Relaxed structures from a DFT study of the step O-H* + MoO2Cl2 → O-MoO2Cl* + HCl on hydroxylated monoclinic HfO2(-111), with 2.3 terminal OH and 2.3 bridging OH per nm²

They can include metastable forms, forms that only their symmetry keeps from distorting, and reference structures, such as a clean host or a free molecule. Many lattices were held, and may come from another functional. Learned potentials proposed many of the starting structures, and made any amorphous part.

A slab (1 Cl, 11 H, 36 Hf, 1 Mo and 80 O atoms), relaxed in r2SCAN+rVV10 with the first 45 atoms held:
129
Lattice="11.8704 0 0 -4.9449 11.0328 0 0 0 24" pbc="T T F"
H 5.751 0.775 4.754
H 0.148 4.439 4.75
H 6.411 8.122 4.751
O 6.536 0.742 5.306
O 0.933 4.409 5.303
O 7.196 8.091 5.304
H 7.313 2.317 5.539
H 1.708 5.995 5.537
H -3.897 9.674 5.537
O 7.827 3.063 5.944
O 2.221 6.74 5.943
O -3.384 10.418 5.944
O 10.59 0.437 6.467
O 4.985 4.115 6.467
O -0.62 7.793 6.467
O 4.18 0.523 6.641
O -1.425 4.201 6.641
O 4.84 7.878 6.641
Hf 9.5 2.307 7.013
Hf 3.895 5.984 7.013
Hf -1.71 9.662 7.013
O 1.743 1.992 7.059
O 8.008 5.67 7.058
O 2.403 9.348 7.057
Hf 6.26 0.164 7.235
Hf 3.756 2.563 7.218
Hf 0.655 3.841 7.234
Hf -1.849 6.241 7.217
Hf 6.92 7.519 7.234
Hf 4.416 9.918 7.217
O 8.253 0.694 7.278
O 2.648 4.372 7.278
O -2.957 8.05 7.277
Hf 0.508 0.409 7.537
Hf 6.774 4.087 7.537
Hf 1.168 7.764 7.537
O 5.817 2.115 7.938
O 0.213 5.793 7.937
O 6.478 9.47 7.937
O -0.555 2.245 8.128
O 5.71 5.923 8.128
O 0.105 9.6 8.128
O 8.502 3.201 8.479
O 2.897 6.879 8.478
O -2.708 10.556 8.478
O 3.7 2.768 9.18
O -1.908 6.447 9.189
O 4.365 10.121 9.186
O 6.608 0.147 9.538
O 1.003 3.832 9.529
O 7.284 7.517 9.552
O 0.211 0.291 9.693
O 6.471 3.978 9.685
O 0.86 7.658 9.695
Hf 5.495 1.982 10.039
Hf 6.146 9.333 10.036
Hf -0.119 5.661 10.057
O 4.222 0.417 10.349
Hf -0.268 2.28 10.288
Hf 5.998 5.961 10.289
Hf 0.384 9.638 10.335
O 9.627 1.67 10.422
O -1.383 4.083 10.358
O 4.024 5.368 10.423
O 4.884 7.771 10.35
Hf 8.512 3.482 10.499
Hf 2.9 7.177 10.498
O -1.599 9.039 10.454
Hf -2.682 10.87 10.495
Hf 8.355 0.115 10.733
Hf 2.754 3.806 10.718
Hf -2.823 7.44 10.76
O 1.77 1.811 11.085
O 8.031 5.461 11.101
O 2.426 9.159 11.094
O 7.231 1.943 11.245
O 1.631 5.633 11.245
O -3.974 9.31 11.291
O 4.549 3.013 11.58
O -1.074 6.645 11.619
O 5.212 10.334 11.605
O -0.281 2.529 12.317
O 5.996 6.245 12.32
O 0.364 9.911 12.361
O 8.799 3.491 12.649
O 3.207 7.201 12.652
O -2.394 10.936 12.673
O 2.423 3.683 12.804
O 3.097 11.026 12.824
O -3.195 7.308 12.873
Hf 1.475 1.714 13.245
Hf 7.738 5.338 13.237
Hf 2.104 9.044 13.236
Hf -3.648 9.33 13.397
O 5.592 1.425 13.508
Hf 4.491 3.25 13.541
O -0.009 5.043 13.502
Hf 1.983 5.612 13.542
Hf 7.588 1.927 13.553
O 6.279 8.76 13.593
Hf 5.136 10.572 13.567
O 0.244 0.1 13.73
O 6.506 3.779 13.73
Hf -1.105 6.809 13.655
O 0.902 7.436 13.706
Hf -1.269 3.437 13.794
Hf 4.988 7.15 13.778
Hf -0.6 10.92 13.91
O -1.608 8.934 14.016
O 4.06 5.27 14.148
O 9.667 1.556 14.163
O 3.26 1.751 14.295
O 9.501 5.244 14.311
O 3.924 9.011 14.296
O 0.421 2.705 14.84
O 1.173 10.074 14.8
O 6.662 6.341 14.854
H 0.936 3.461 15.241
H 7.19 7.003 15.326
H 1.662 10.789 15.278
O 7.32 1.378 15.488
O 1.713 4.982 15.455
O -3.636 8.812 15.535
O -1.104 7.355 15.859
O -1.237 10.466 15.938
H 8.101 1.372 16.049
H 2.487 4.948 16.023
Mo -1.963 8.858 16.141
Cl -2.271 8.809 18.39

A slab (1 Cl, 11 H, 36 Hf, 1 Mo and 80 O atoms), relaxed in rev-vdW-DF2 with the first 45 atoms held:
129
Lattice="11.8704 0 0 -4.9449 11.0328 0 0 0 24" pbc="T T F"
H 5.751 0.775 4.754
H 0.148 4.439 4.75
H 6.411 8.122 4.751
O 6.536 0.742 5.306
O 0.933 4.409 5.303
O 7.196 8.091 5.304
H 7.313 2.317 5.539
H 1.708 5.995 5.537
H -3.897 9.674 5.537
O 7.827 3.063 5.944
O 2.221 6.74 5.943
O -3.384 10.418 5.944
O 10.59 0.437 6.467
O 4.985 4.115 6.467
O -0.62 7.793 6.467
O 4.18 0.523 6.641
O -1.425 4.201 6.641
O 4.84 7.878 6.641
Hf 9.5 2.307 7.013
Hf 3.895 5.984 7.013
Hf -1.71 9.662 7.013
O 1.743 1.992 7.059
O 8.008 5.67 7.058
O 2.403 9.348 7.057
Hf 6.26 0.164 7.235
Hf 3.756 2.563 7.218
Hf 0.655 3.841 7.234
Hf -1.849 6.241 7.217
Hf 6.92 7.519 7.234
Hf 4.416 9.918 7.217
O 8.253 0.694 7.278
O 2.648 4.372 7.278
O -2.957 8.05 7.277
Hf 0.508 0.409 7.537
Hf 6.774 4.087 7.537
Hf 1.168 7.764 7.537
O 5.817 2.115 7.938
O 0.213 5.793 7.937
O 6.478 9.47 7.937
O -0.555 2.245 8.128
O 5.71 5.923 8.128
O 0.105 9.6 8.128
O 8.502 3.201 8.479
O 2.897 6.879 8.478
O -2.708 10.556 8.478
O 3.695 2.767 9.193
O -1.911 6.447 9.202
O 4.361 10.12 9.199
O 1.007 3.832 9.543
O 6.612 0.147 9.552
O 7.288 7.518 9.567
O 0.21 0.287 9.709
O 6.471 3.974 9.699
O 0.86 7.655 9.711
Hf 5.495 1.981 10.053
Hf -0.119 5.66 10.071
Hf 6.146 9.332 10.051
Hf -0.265 2.28 10.311
Hf 6.001 5.961 10.312
O 4.218 0.415 10.37
O 9.627 1.665 10.437
O -1.386 4.081 10.377
O 4.023 5.362 10.437
O 4.88 7.769 10.37
Hf 0.386 9.638 10.361
Hf 8.507 3.475 10.517
Hf 2.894 7.17 10.517
O -1.599 9.033 10.47
Hf -2.687 10.863 10.513
Hf 8.354 0.11 10.765
Hf 2.753 3.8 10.75
Hf -2.823 7.434 10.79
O 1.767 1.807 11.116
O 8.029 5.456 11.131
O 2.425 9.155 11.125
O 7.226 1.937 11.281
O 1.627 5.626 11.281
O -3.977 9.303 11.328
O 4.554 3.009 11.615
O 5.217 10.331 11.639
O -1.068 6.638 11.656
O -0.29 2.521 12.355
O 5.987 6.234 12.358
O 0.355 9.902 12.4
O 8.8 3.485 12.685
O 3.209 7.194 12.687
O -2.389 10.93 12.708
O 2.422 3.674 12.849
O -3.194 7.298 12.916
O 3.096 11.018 12.868
Hf 1.473 1.706 13.291
Hf 7.738 5.328 13.281
Hf 2.101 9.036 13.282
Hf -3.643 9.324 13.446
O -0.008 5.033 13.549
O 5.592 1.412 13.553
Hf 7.589 1.92 13.609
Hf 4.489 3.237 13.588
Hf 1.983 5.606 13.599
O 6.278 8.748 13.629
Hf 5.134 10.559 13.613
Hf -1.111 6.801 13.703
O 0.244 0.093 13.79
O 6.504 3.771 13.793
Hf 4.987 7.138 13.836
O 0.899 7.431 13.767
Hf -1.269 3.426 13.853
Hf -0.603 10.904 13.974
O -1.61 8.925 14.08
O 9.663 1.546 14.23
O 4.057 5.259 14.214
O 3.256 1.739 14.362
O 9.497 5.234 14.377
O 3.921 9 14.361
O 0.424 2.696 14.902
O 6.667 6.333 14.916
O 1.177 10.066 14.86
H 0.945 3.465 15.309
H 1.672 10.798 15.338
H 7.201 7.007 15.387
O 1.704 4.967 15.522
O 7.311 1.358 15.554
O -3.653 8.791 15.596
O -1.101 7.34 15.937
O -1.24 10.452 16.022
H 8.096 1.352 16.126
H 2.485 4.935 16.1
Mo -1.977 8.841 16.229
Cl -2.31 8.772 18.477

A slab (1 Cl, 11 H, 36 Hf, 1 Mo and 80 O atoms), relaxed in PBEsol with the first 45 atoms held:
129
Lattice="11.8704 0 0 -4.9449 11.0328 0 0 0 24" pbc="T T F"
H 5.751 0.775 4.754
H 0.148 4.439 4.75
H 6.411 8.122 4.751
O 6.536 0.742 5.306
O 0.933 4.409 5.303
O 7.196 8.091 5.304
H 7.313 2.317 5.539
H 1.708 5.995 5.537
H -3.897 9.674 5.537
O 7.827 3.063 5.944
O 2.221 6.74 5.943
O -3.384 10.418 5.944
O 10.59 0.437 6.467
O 4.985 4.115 6.467
O -0.62 7.793 6.467
O 4.18 0.523 6.641
O -1.425 4.201 6.641
O 4.84 7.878 6.641
Hf 9.5 2.307 7.013
Hf 3.895 5.984 7.013
Hf -1.71 9.662 7.013
O 1.743 1.992 7.059
O 8.008 5.67 7.058
O 2.403 9.348 7.057
Hf 6.26 0.164 7.235
Hf 3.756 2.563 7.218
Hf 0.655 3.841 7.234
Hf -1.849 6.241 7.217
Hf 6.92 7.519 7.234
Hf 4.416 9.918 7.217
O 8.253 0.694 7.278
O 2.648 4.372 7.278
O -2.957 8.05 7.277
Hf 0.508 0.409 7.537
Hf 6.774 4.087 7.537
Hf 1.168 7.764 7.537
O 5.817 2.115 7.938
O 0.213 5.793 7.937
O 6.478 9.47 7.937
O -0.555 2.245 8.128
O 5.71 5.923 8.128
O 0.105 9.6 8.128
O 8.502 3.201 8.479
O 2.897 6.879 8.478
O -2.708 10.556 8.478
O 3.702 2.772 9.18
O -1.906 6.452 9.189
O 4.366 10.124 9.185
O 6.608 0.151 9.54
O 1.004 3.837 9.53
O 7.285 7.52 9.554
O 0.214 0.292 9.692
O 6.474 3.978 9.683
O 0.863 7.659 9.694
Hf 5.494 1.979 10.034
Hf 6.146 9.329 10.031
Hf -0.121 5.659 10.052
O 4.218 0.417 10.342
Hf -0.263 2.285 10.287
O -1.387 4.083 10.347
Hf 6.002 5.966 10.289
O 4.88 7.771 10.342
Hf 0.387 9.643 10.338
O 9.63 1.674 10.43
O 4.025 5.372 10.429
Hf 8.509 3.483 10.501
Hf 2.895 7.178 10.501
O -1.597 9.042 10.46
Hf -2.686 10.869 10.499
Hf 8.357 0.119 10.736
Hf 2.756 3.81 10.722
Hf -2.82 7.445 10.767
O 1.765 1.813 11.088
O 8.027 5.463 11.105
O 2.421 9.162 11.099
O 7.231 1.943 11.251
O 1.63 5.632 11.251
O -3.974 9.309 11.294
O 4.551 3.011 11.578
O -1.073 6.64 11.62
O 5.213 10.33 11.6
O -0.281 2.546 12.316
O 5.995 6.256 12.321
O 0.359 9.919 12.364
O 8.799 3.497 12.652
O 3.206 7.203 12.654
O -2.395 10.939 12.679
O 8.047 -0.001 12.82
O 2.431 3.686 12.803
O -3.191 7.312 12.875
Hf 1.472 1.719 13.25
Hf 7.739 5.341 13.24
Hf 2.097 9.05 13.245
Hf -3.643 9.338 13.401
O 5.596 1.437 13.523
Hf 7.595 1.934 13.544
Hf 4.491 3.25 13.538
O -0.003 5.052 13.515
Hf 1.988 5.617 13.537
O 6.28 8.768 13.605
Hf 5.134 10.57 13.561
O 0.24 0.106 13.73
O 6.508 3.784 13.745
Hf -1.108 6.808 13.657
O 0.904 7.438 13.724
Hf -1.26 3.438 13.804
Hf 4.989 7.153 13.783
Hf -0.594 10.922 13.924
O -1.607 8.936 14.023
O 9.665 1.561 14.171
O 4.058 5.276 14.162
O 3.263 1.754 14.295
O 9.505 5.247 14.31
O 3.925 9.015 14.29
O 0.433 2.722 14.834
O 1.186 10.104 14.796
O 6.67 6.356 14.853
H 0.968 3.52 15.214
H 1.695 10.874 15.236
H 7.205 7.057 15.286
O 1.716 4.905 15.436
O 7.328 1.302 15.469
O -3.644 8.791 15.532
O -1.101 7.35 15.863
O -1.237 10.46 15.942
H 8.139 1.265 16.002
H 2.517 4.839 15.982
Mo -1.967 8.85 16.14
Cl -2.277 8.795 18.38
